Relaxed structures: P41212 SiO2(100) on Imma Zn2SnO4(100) [spinel (110)]

3 cells of SiO2(100) on 2 of Zn2SnO4(100), with [011] along [001]; the film is strained by +4.2% and +1.8% in the plane and −0.5% along its normal. The learned potential PET-MAD placed the film on the substrate, for up to three pairs of terminations. DFT then relaxed up to 6 Å on each side of the interface, with the rest of the substrate held and the rest of the film rigid, and the same atoms of each slab alone.

The interface (224 O, 48 Si, 32 Sn and 64 Zn atoms), relaxed in r2SCAN+rVV10:
368
Lattice="0 8.6596 0 -12.4719 0 0 0 0 60.48" pbc="T T F"
O -6.434 6.796 7.67
O -0.198 6.796 7.67
O -11.803 1.798 7.863
O -5.567 1.798 7.863
Sn -12.334 8.655 8.303
Sn -6.098 8.655 8.303
Zn -11.736 5.498 8.458
Zn -5.5 5.498 8.458
Zn -10.824 1.905 9.545
Zn -4.588 1.905 9.545
O -7.718 8.602 9.461
O -1.482 8.602 9.461
O -10.956 4.312 9.587
O -4.72 4.312 9.587
O -10.816 8.512 9.565
O -4.58 8.512 9.565
O -7.754 4.628 9.654
O -1.518 4.628 9.654
Zn -7.844 6.718 9.754
Zn -1.608 6.718 9.754
O -9.438 2.311 10.897
O -3.202 2.311 10.897
Sn -9.338 4.346 10.95
Sn -3.102 4.346 10.95
Zn -7.787 1.179 10.963
Zn -1.551 1.179 10.963
O -12.353 2.265 11.017
O -6.117 2.265 11.017
Sn -6.271 4.283 11.068
Sn -0.035 4.283 11.068
O -6.296 6.345 11.099
O -0.06 6.345 11.099
O -9.282 6.373 11.1
O -3.046 6.373 11.1
Zn -10.916 7.447 11.127
Zn -4.68 7.447 11.127
O -10.888 4.298 12.399
O -7.83 4.304 12.442
O -4.652 4.298 12.399
O -1.594 4.304 12.442
Zn -10.901 2.182 12.531
Zn -4.665 2.182 12.531
Zn -7.792 6.451 12.578
Zn -1.556 6.451 12.578
O -7.799 8.648 12.633
O -1.563 8.648 12.633
O -10.909 0.047 12.664
O -4.673 0.047 12.664
Sn -9.354 0 14.031
Sn -6.236 0 14.031
Sn -3.118 0 14.031
Sn 0 0 14.031
O -12.366 2.038 14.031
O -9.46 2.038 14.031
O -6.13 2.038 14.031
O -3.224 2.038 14.031
Zn -7.795 3.108 14.031
Zn -1.559 3.108 14.031
Zn -10.913 5.552 14.031
Zn -4.677 5.552 14.031
O -9.248 6.622 14.031
O -6.341 6.622 14.031
O -3.013 6.622 14.031
O -0.106 6.622 14.031
O -10.913 0.006 15.431
O -4.677 0.006 15.431
O -7.795 8.654 15.431
O -1.559 8.654 15.431
Zn -10.913 2.165 15.527
Zn -4.677 2.165 15.527
Zn -7.795 6.495 15.527
Zn -1.559 6.495 15.527
O -10.913 4.324 15.624
O -7.795 4.335 15.624
O -4.677 4.324 15.624
O -1.559 4.335 15.624
Zn -7.795 1.222 17.024
Zn -1.559 1.222 17.024
O -12.366 2.292 17.024
O -9.46 2.292 17.024
O -6.13 2.292 17.024
O -3.224 2.292 17.024
Sn -9.354 4.33 17.024
Sn -6.236 4.33 17.024
Sn -3.118 4.33 17.024
Sn 0 4.33 17.024
O -9.248 6.368 17.024
O -6.341 6.368 17.024
O -3.013 6.368 17.024
O -0.106 6.368 17.024
Zn -10.913 7.438 17.024
Zn -4.677 7.438 17.024
O -10.913 4.324 18.423
O -7.795 4.335 18.423
O -4.677 4.324 18.423
O -1.559 4.335 18.423
Zn -10.913 2.165 18.52
Zn -4.677 2.165 18.52
Zn -7.795 6.495 18.52
Zn -1.559 6.495 18.52
O -10.913 0.006 18.617
O -4.677 0.006 18.617
O -7.795 8.654 18.617
O -1.559 8.654 18.617
Sn -9.354 0 20.016
Sn -6.236 0 20.016
Sn -3.118 0 20.016
Sn 0 0 20.016
O -12.366 2.038 20.016
O -9.46 2.038 20.016
O -6.13 2.038 20.016
O -3.224 2.038 20.016
Zn -7.795 3.108 20.016
Zn -1.559 3.108 20.016
Zn -10.913 5.552 20.016
Zn -4.677 5.552 20.016
O -9.248 6.622 20.016
O -6.341 6.622 20.016
O -3.013 6.622 20.016
O -0.106 6.622 20.016
O -10.913 0.006 21.415
O -4.677 0.006 21.415
O -7.795 8.654 21.415
O -1.559 8.654 21.415
Zn -10.913 2.165 21.512
Zn -4.677 2.165 21.512
Zn -7.795 6.495 21.512
Zn -1.559 6.495 21.512
O -10.913 4.324 21.609
O -7.795 4.335 21.609
O -4.677 4.324 21.609
O -1.559 4.335 21.609
Zn -7.795 1.222 23.008
Zn -1.559 1.222 23.008
O -12.366 2.292 23.008
O -9.46 2.292 23.008
O -6.13 2.292 23.008
O -3.224 2.292 23.008
Sn -9.354 4.33 23.008
Sn -6.236 4.33 23.008
Sn -3.118 4.33 23.008
Sn 0 4.33 23.008
O -9.248 6.368 23.008
O -6.341 6.368 23.008
O -3.013 6.368 23.008
O -0.106 6.368 23.008
Zn -10.913 7.438 23.008
Zn -4.677 7.438 23.008
O -10.913 4.324 24.407
O -7.795 4.335 24.407
O -4.677 4.324 24.407
O -1.559 4.335 24.407
Zn -10.913 2.165 24.504
Zn -4.677 2.165 24.504
Zn -7.795 6.495 24.504
Zn -1.559 6.495 24.504
O -10.913 0.006 24.601
O -4.677 0.006 24.601
O -7.795 8.654 24.601
O -1.559 8.654 24.601
Sn -9.354 0 26
Sn -6.236 0 26
Sn -3.118 0 26
Sn 0 0 26
O -12.366 2.038 26
O -9.46 2.038 26
O -6.13 2.038 26
O -3.224 2.038 26
Zn -7.795 3.108 26
Zn -1.559 3.108 26
Zn -10.913 5.552 26
Zn -4.677 5.552 26
O -9.248 6.622 26
O -6.341 6.622 26
O -3.013 6.622 26
O -0.106 6.622 26
O -4.673 0.038 27.326
O -7.79 8.628 27.378
O -1.556 8.593 27.376
O -10.933 8.655 27.402
Zn -4.7 2.243 27.466
Zn -1.511 6.399 27.474
Zn -7.795 6.455 27.455
Zn -10.932 2.124 27.591
O -7.749 4.364 27.58
O -4.689 4.394 27.607
O -10.995 4.313 27.66
O -1.496 4.328 27.698
Zn -1.75 1.188 28.835
Zn -4.646 7.413 28.826
Zn -7.815 1.295 28.891
O -9.454 2.292 28.897
O -3.21 2.386 28.938
Sn -9.34 4.286 28.928
Zn -10.895 7.359 28.935
O -6.175 2.34 28.96
Sn -3.14 4.402 29.007
O -9.214 6.386 28.969
O -6.288 6.396 29.001
Sn -6.244 4.36 29.089
O -0.086 6.313 29.107
O -2.954 6.416 29.065
O -0.027 2.232 29.191
Sn -12.418 4.271 29.214
O -4.527 0.179 30.044
Zn -7.578 6.901 30.316
Zn -4.76 2.102 30.354
O -4.665 4.197 30.37
O -7.861 4.464 30.38
Zn -1.451 6.729 30.44
O -1.621 0.05 30.497
O -7.831 0.2 30.498
O -10.744 4.408 30.487
O -1.605 4.442 30.53
O -11.071 8.397 30.636
Zn -12.356 1.118 30.831
Zn -9.306 5.075 31.627
Sn -9.396 8.592 31.605
Sn -3.387 8.579 31.58
Zn -2.196 3.035 31.662
O -3.589 1.852 32.047
O -8.71 6.8 32.07
O -0.626 2.06 32.37
O -5.012 7.689 32.375
O -2.238 7.049 32.515
O -9.91 1.338 32.855
O -7.745 4.283 33.51
Si -0.779 1.65 33.921
Si -5.134 7.402 33.924
Si -2.158 7.43 34.105
O -1.309 0.146 34.183
O -5.626 5.879 34.19
Si -10.254 1.577 34.404
O -1.826 2.693 34.608
Si -6.509 4.639 34.611
O -3.678 7.65 34.635
O -11.823 1.815 34.656
O -9.988 5.456 34.699
O -6.182 8.41 34.657
Si -8.829 4.308 34.78
O -9.447 2.853 34.961
O -5.564 3.444 35.133
O -1.514 6.346 35.111
O -9.813 0.313 35.294
O -7.635 4.787 35.812
Si -6.114 0.138 36.219
Si -1.923 3.046 36.187
Si -10.293 5.951 36.241
O -5.05 1.311 36.514
O -0.887 4.244 36.509
Si -0.853 5.856 36.503
O -11.803 6.431 36.487
Si -4.961 2.92 36.551
O -3.431 3.447 36.608
O -7.597 0.55 36.721
O -9.185 7.003 36.741
Si -9.091 8.608 36.684
O -1.479 1.731 37.009
O -9.995 4.583 37.035
O -5.638 7.476 37.007
O -5.709 3.382 37.91
O -1.562 6.3 37.884
O -9.85 0.464 37.991
Si -1.39 1.244 38.54
Si -9.705 4.13 38.54
Si -5.547 7.017 38.54
O -10.647 2.832 38.724
O -6.489 5.718 38.724
O -2.332 8.605 38.724
O -12.325 0.829 38.842
O -8.168 3.715 38.842
O -4.011 6.602 38.842
Si -10.773 1.251 39.022
Si -6.616 4.137 39.022
Si -2.458 7.024 39.022
O -1.924 2.442 39.479
O -10.238 5.329 39.479
O -6.081 8.215 39.479
O -10.295 0.94 40.533
O -6.138 3.827 40.533
O -1.98 6.713 40.533
Si -6.233 0.074 41
Si -2.076 2.961 41
Si -10.391 5.848 41
O -5.294 1.376 41.19
O -1.136 4.262 41.19
O -9.451 7.149 41.19
O -7.771 0.484 41.306
O -3.614 3.371 41.306
O -11.928 6.257 41.306
Si -9.326 0.07 41.491
Si -5.168 2.956 41.491
Si -1.011 5.843 41.491
O -1.548 1.767 41.948
O -9.862 4.653 41.948
O -5.705 7.54 41.948
O -9.802 0.37 43.006
O -5.644 3.256 43.006
O -1.487 6.143 43.006
Si -1.39 1.244 43.468
Si -9.705 4.13 43.468
Si -5.547 7.017 43.468
O -10.647 2.832 43.652
O -6.489 5.718 43.652
O -2.332 8.605 43.652
O -12.325 0.829 43.77
O -8.168 3.715 43.77
O -4.011 6.602 43.77
Si -10.773 1.251 43.949
Si -6.616 4.137 43.949
Si -2.458 7.024 43.949
O -1.924 2.442 44.407
O -10.238 5.329 44.407
O -6.081 8.215 44.407
O -10.295 0.94 45.461
O -6.138 3.827 45.461
O -1.98 6.713 45.461
Si -6.233 0.074 45.928
Si -2.076 2.961 45.928
Si -10.391 5.848 45.928
O -5.294 1.376 46.118
O -1.136 4.262 46.118
O -9.451 7.149 46.118
O -7.771 0.484 46.234
O -3.614 3.371 46.234
O -11.928 6.257 46.234
Si -9.326 0.07 46.419
Si -5.168 2.956 46.419
Si -1.011 5.843 46.419
O -1.548 1.767 46.876
O -9.862 4.653 46.876
O -5.705 7.54 46.876
O -9.756 0.324 47.958
O -5.598 3.211 47.958
O -1.441 6.097 47.958
Si -1.339 1.11 48.322
Si -9.654 3.997 48.322
Si -5.496 6.883 48.322
O -12.282 0.681 48.535
O -10.667 2.766 48.472
O -8.124 3.567 48.535
O -6.509 5.653 48.472
O -3.967 6.454 48.535
O -2.352 8.539 48.472
Si -10.78 1.198 48.864
Si -6.622 4.085 48.864
Si -2.465 6.972 48.864
O -1.701 2.229 49.461
O -10.016 5.115 49.461
O -5.859 8.002 49.461
Si -6.351 0.568 50.304
Si -2.194 3.454 50.304
Si -10.508 6.341 50.304
O -10.448 0.991 50.411
O -6.291 3.877 50.411
O -2.133 6.764 50.411
O -7.873 0.747 50.501
O -3.716 3.633 50.501
O -12.031 6.52 50.501
O -5.237 1.542 50.773
O -1.08 4.429 50.773
O -9.395 7.315 50.773
Si -9.294 0.282 51.35
Si -5.137 3.168 51.35
Si -0.979 6.055 51.35
O -9.206 0.444 52.851
O -5.048 3.331 52.851
O -0.891 6.217 52.851

The strained slab of P41212 SiO2(100) alone (96 O and 48 Si atoms), relaxed in r2SCAN+rVV10:
144
Lattice="0 8.6596 0 -12.4719 0 0 0 0 34.56" pbc="T T F"
O -5.419 7.517 6.912
O -11.59 1.568 8.239
O -7.559 4.477 8.19
Si -5.303 7.447 8.42
O -3.679 7.907 8.953
O -5.466 5.979 9.202
O -1.068 0.076 9.264
Si -0.358 1.559 9.32
O -9.499 2.995 9.289
Si -8.774 4.436 9.293
O -1.593 2.605 9.419
Si -6.449 4.752 9.409
O -9.978 5.533 9.411
O -6.145 8.462 9.42
Si -10.496 1.775 9.491
Si -2.258 7.736 9.486
O -5.616 3.469 9.937
O -9.657 0.506 9.998
O -1.846 6.453 10.289
O -7.702 4.815 10.509
O -11.771 1.88 10.554
Si -6.076 0.136 10.975
Si -1.938 3.052 10.963
Si -10.269 5.946 10.961
O -11.826 6.402 11.148
O -5.022 1.33 11.299
Si -4.984 2.942 11.321
O -3.444 3.481 11.28
O -0.917 4.247 11.326
Si -9.068 0.015 11.43
Si -0.832 5.836 11.431
O -7.547 0.525 11.545
O -9.25 7.08 11.453
O -1.608 1.718 11.815
O -10.01 4.619 11.835
O -5.559 7.508 11.807
O -9.848 0.523 12.742
O -5.674 3.414 12.714
O -1.418 6.273 12.851
Si -1.371 1.273 13.342
Si -9.685 4.16 13.342
Si -5.528 7.046 13.342
O -10.627 2.861 13.526
O -6.47 5.748 13.526
O -2.313 8.634 13.526
O -12.306 0.858 13.644
O -8.149 3.745 13.644
O -3.991 6.631 13.644
Si -10.754 1.28 13.823
Si -6.596 4.167 13.823
Si -2.439 7.053 13.823
O -1.904 2.472 14.281
O -10.219 5.358 14.281
O -6.062 8.245 14.281
O -10.275 0.97 15.335
O -6.118 3.857 15.335
O -1.961 6.743 15.335
Si -6.214 0.104 15.802
Si -2.057 2.991 15.802
Si -10.371 5.877 15.802
O -5.274 1.406 15.992
O -1.117 4.292 15.992
O -9.431 7.179 15.992
O -7.751 0.514 16.108
O -3.594 3.401 16.108
O -11.909 6.287 16.108
Si -9.306 0.099 16.293
Si -5.149 2.986 16.293
Si -0.992 5.872 16.293
O -1.528 1.796 16.75
O -9.843 4.683 16.75
O -5.685 7.569 16.75
O -9.782 0.4 17.807
O -5.625 3.286 17.807
O -1.468 6.173 17.807
Si -1.371 1.273 18.27
Si -9.685 4.16 18.27
Si -5.528 7.046 18.27
O -10.627 2.861 18.454
O -6.47 5.748 18.454
O -2.313 8.634 18.454
O -12.306 0.858 18.572
O -8.149 3.745 18.572
O -3.991 6.631 18.572
Si -10.754 1.28 18.751
Si -6.596 4.167 18.751
Si -2.439 7.053 18.751
O -1.904 2.472 19.209
O -10.219 5.358 19.209
O -6.062 8.245 19.209
O -10.275 0.97 20.263
O -6.118 3.857 20.263
O -1.961 6.743 20.263
Si -6.214 0.104 20.73
Si -2.057 2.991 20.73
Si -10.371 5.877 20.73
O -5.274 1.406 20.92
O -1.117 4.292 20.92
O -9.431 7.179 20.92
O -7.751 0.514 21.036
O -3.594 3.401 21.036
O -11.909 6.287 21.036
Si -9.306 0.099 21.22
Si -5.149 2.986 21.22
Si -0.992 5.872 21.22
O -1.528 1.796 21.678
O -9.843 4.683 21.678
O -5.685 7.569 21.678
O -9.736 0.354 22.76
O -5.579 3.24 22.76
O -1.421 6.127 22.76
Si -1.319 1.14 23.124
Si -9.634 4.026 23.124
Si -5.477 6.913 23.124
O -12.262 0.71 23.337
O -10.647 2.796 23.274
O -8.105 3.597 23.337
O -6.49 5.682 23.274
O -3.948 6.483 23.337
O -2.333 8.569 23.274
Si -10.76 1.228 23.666
Si -6.603 4.115 23.666
Si -2.446 7.001 23.666
O -1.682 2.259 24.263
O -9.996 5.145 24.263
O -5.839 8.032 24.263
Si -6.331 0.597 25.106
Si -2.174 3.484 25.106
Si -10.489 6.37 25.106
O -10.428 1.02 25.213
O -6.271 3.907 25.213
O -2.114 6.793 25.213
O -7.854 0.776 25.302
O -3.697 3.663 25.302
O -12.011 6.549 25.302
O -5.218 1.572 25.574
O -1.061 4.459 25.574
O -9.375 7.345 25.574
Si -9.274 0.311 26.152
Si -5.117 3.198 26.152
Si -0.96 6.085 26.152
O -9.186 0.474 27.652
O -5.029 3.36 27.652
O -0.872 6.247 27.652
